Relaxed structures: I41/amd Sn(100) on Pm-3m ThRh3(111)

3 cells of Sn(100) on 2 of ThRh3(111), with [010] along [10-1]; the film is strained by +5.0% and −0.8% in the plane and −2.4% along its normal. The learned potential PET-MAD placed the film on the substrate, for up to three pairs of terminations. DFT then relaxed up to 6 Å on each side of the interface, with the rest of the substrate held and the rest of the film rigid, and the same atoms of each slab alone.

The interface (Rh30Sn24Th10), relaxed in r2SCAN+rVV10:
64
Lattice="5.791 0 0 0 10.0303 0 0 0 33.6" pbc="T T F"
Th 5.79 3.34 6.54
Th 2.894 8.356 6.54
Rh 1.489 0.862 6.71
Rh 4.31 0.85 6.71
Rh 2.897 3.297 6.712
Rh 1.415 5.865 6.71
Rh 4.385 5.878 6.71
Rh 0.001 8.312 6.712
Th 0.001 -0.001 8.957
Rh 1.427 2.519 8.972
Rh 4.362 2.52 8.969
Th 2.897 5.015 8.957
Rh 5.79 4.989 8.976
Rh 1.466 7.535 8.969
Rh 4.322 7.534 8.972
Rh 2.894 10.005 8.976
Rh 0 1.672 11.308
Th 2.896 1.672 11.308
Rh 1.448 4.179 11.308
Rh 4.343 4.179 11.308
Th 0 6.687 11.308
Rh 2.896 6.687 11.308
Rh 1.448 9.194 11.308
Rh 4.343 9.194 11.308
Th 0.004 3.338 13.632
Th 2.898 8.354 13.631
Rh 1.44 0.833 13.687
Rh 4.356 0.835 13.686
Rh 2.9 3.344 13.697
Rh 1.461 5.841 13.67
Rh 4.334 5.84 13.671
Rh 0.002 8.367 13.669
Rh 2.898 0.078 16.003
Rh 0.002 5.038 15.99
Rh 1.402 7.498 16.004
Rh 4.384 7.501 16.006
Rh 1.496 2.483 16.052
Rh 4.307 2.484 16.051
Th 2.898 5.022 16.067
Th 0.003 10.019 16.071
Sn 2.888 8.445 18.015
Sn 0.01 3.337 18.052
Sn 5.787 6.575 18.121
Sn 2.908 1.692 18.153
Sn 2.896 5.631 19.374
Sn 0.017 9.422 19.407
Sn 0.109 3.821 21.011
Sn 2.953 8.144 21.045
Sn 2.997 1.227 21.117
Sn 0.061 6.949 21.144
Sn 0.109 0.949 21.771
Sn 3.018 4.122 21.762
Sn 2.988 2.245 24.277
Sn 0.096 2.826 24.278
Sn 2.988 5.588 24.277
Sn 0.096 6.17 24.278
Sn 2.988 8.932 24.277
Sn 0.096 9.513 24.278
Sn 0.085 0.489 27.077
Sn 2.981 1.243 27.079
Sn 0.085 3.832 27.077
Sn 2.981 4.586 27.079
Sn 0.085 7.176 27.077
Sn 2.981 7.93 27.079

The strained slab of I41/amd Sn(100) alone (Sn24), relaxed in r2SCAN+rVV10:
24
Lattice="5.791 0 0 0 10.0303 0 0 0 21.6" pbc="T T F"
Sn 0.117 2.25 6.676
Sn 3.012 2.797 6.674
Sn 0.118 5.594 6.678
Sn 3.013 6.143 6.673
Sn 0.118 8.94 6.676
Sn 3.013 9.486 6.672
Sn 0.117 0.531 9.263
Sn 3.013 1.174 9.26
Sn 0.117 3.873 9.262
Sn 3.013 4.52 9.259
Sn 0.118 7.218 9.263
Sn 3.013 7.863 9.259
Sn 3.014 2.23 12.155
Sn 0.122 2.812 12.155
Sn 3.014 5.574 12.155
Sn 0.122 6.155 12.155
Sn 3.014 8.917 12.155
Sn 0.122 9.499 12.155
Sn 0.111 0.474 14.954
Sn 3.007 1.229 14.956
Sn 0.111 3.818 14.954
Sn 3.007 4.572 14.956
Sn 0.111 7.161 14.954
Sn 3.007 7.915 14.956
